Relaxed point defects in BaSrO2 (R-3m)

Each is one defect in a periodic cell, named by the atoms that it adds and removes. Nearby atoms may have rearranged, and its site needn't be the most stable one. Unless it was free, the lattice is the bulk crystal's, which may come from another functional.

One interstitial Cu atom (Ba12CuO24Sr12, charge +3), loosely relaxed in r2SCAN:
49
Lattice="-7.5508 2.1797 -6.2068 -1.8877 -7.629 -6.2068 -9.4385 1.0899 6.2068" pbc="T T T"
Sr -9.421 -3.288 -9.27
O -9.42 -5.432 -7.912
O -5.596 -5.378 -7.801
O -11.351 -2.299 -7.817
O -7.457 -2.158 -7.797
Ba -15.056 -4.372 -6.205
Ba -11.331 -4.403 -6.221
Ba -7.548 -4.363 -6.19
Ba -18.84 -4.336 -6.203
Ba -9.423 -1.1 -6.227
Ba -3.75 -4.298 -6.146
Ba -13.255 -1.118 -6.113
O -7.58 -6.568 -4.579
O -3.728 -6.484 -4.593
O -17.014 -3.288 -4.591
O -9.474 -3.284 -4.583
O -11.276 0.033 -4.585
O -7.476 0.012 -4.599
O -5.69 -3.282 -4.548
O -13.204 -3.248 -4.55
Sr -11.291 -2.175 -3.193
Sr -13.194 1.113 -3.187
Sr -9.35 1.135 -3.223
Sr -5.696 -5.513 -3.118
Sr -9.361 -5.405 -3.055
Sr -15.099 -2.175 -3.085
Sr -7.629 -2.175 -3.116
Sr -5.677 1.114 -3.055
Sr -13.17 -5.125 -2.994
Sr -4.177 -2.411 -2.868
O -2.072 -1.199 -1.961
O -9.409 -1.094 -1.753
O -11.312 2.211 -1.758
O -13.259 -1.12 -1.725
O -7.597 -4.385 -1.617
O -11.263 -4.318 -1.64
O -5.778 -1.056 -1.61
O -15.034 2.216 -1.636
Ba -11.306 0.016 -0.516
Ba -9.428 -3.227 0.005
Ba -7.59 0.022 -0.018
Ba -3.775 0.024 -0.023
Ba -15.031 -0.011 0.054
O -9.848 0.852 1.635
O -7.525 -2.182 1.654
O -11.232 -1.906 1.88
O -12.934 1.033 1.881
Cu -11.486 -0.092 2.31
Sr -9.131 -1.216 3.214

One interstitial Cu atom (Ba12CuO24Sr12, charge +2, atomic moments summing to 0.9 μB), loosely relaxed in r2SCAN:
49
Lattice="-7.5508 2.1797 -6.2068 -1.8877 -7.629 -6.2068 -9.4385 1.0899 6.2068" pbc="T T T"
Sr -9.423 -3.273 -9.291
O -9.414 -5.439 -7.91
O -5.622 -5.387 -7.813
O -11.359 -2.287 -7.817
O -7.472 -2.173 -7.819
Ba -15.08 -4.366 -6.2
Ba -11.32 -4.416 -6.21
Ba -7.54 -4.346 -6.194
Ba -9.405 -1.098 -6.248
Ba -13.253 -1.109 -6.124
Ba -5.593 -1.097 -6.14
O -7.578 -6.559 -4.585
O -3.736 -6.503 -4.59
O -17.009 -3.281 -4.586
O -9.475 -3.286 -4.577
O -13.2 -3.244 -4.551
O -11.275 0.027 -4.589
O -7.5 0.017 -4.592
O -5.695 -3.293 -4.535
Sr -11.295 -2.171 -3.178
Sr -13.19 1.119 -3.183
Sr -9.358 1.135 -3.21
Sr -5.704 -5.516 -3.122
Sr -9.411 -5.441 -3.07
Sr -15.09 -2.176 -3.072
Sr -7.624 -2.181 -3.127
Sr -5.656 1.103 -3.088
Sr -13.17 -5.165 -3.009
Sr -4.146 -2.395 -2.886
O -1.997 -1.152 -1.893
O -13.23 -1.094 -1.706
O -9.404 -1.101 -1.749
O -11.317 2.211 -1.748
O -7.595 -4.381 -1.636
O -11.28 -4.307 -1.633
O -5.772 -1.062 -1.611
O -15.034 2.187 -1.628
Ba -11.26 0.036 -0.455
Ba -11.293 -6.519 -0.02
Ba -9.435 -3.248 0.011
Ba -7.598 0.027 0.002
Ba -3.764 0.026 -0.04
Ba -13.178 -3.204 0.06
O -7.524 -2.184 1.661
O -9.721 0.93 1.702
O -11.291 -1.971 1.821
O -13.016 1.021 1.819
Cu -11.513 -0.103 2.321
Sr -9.173 -1.189 3.195
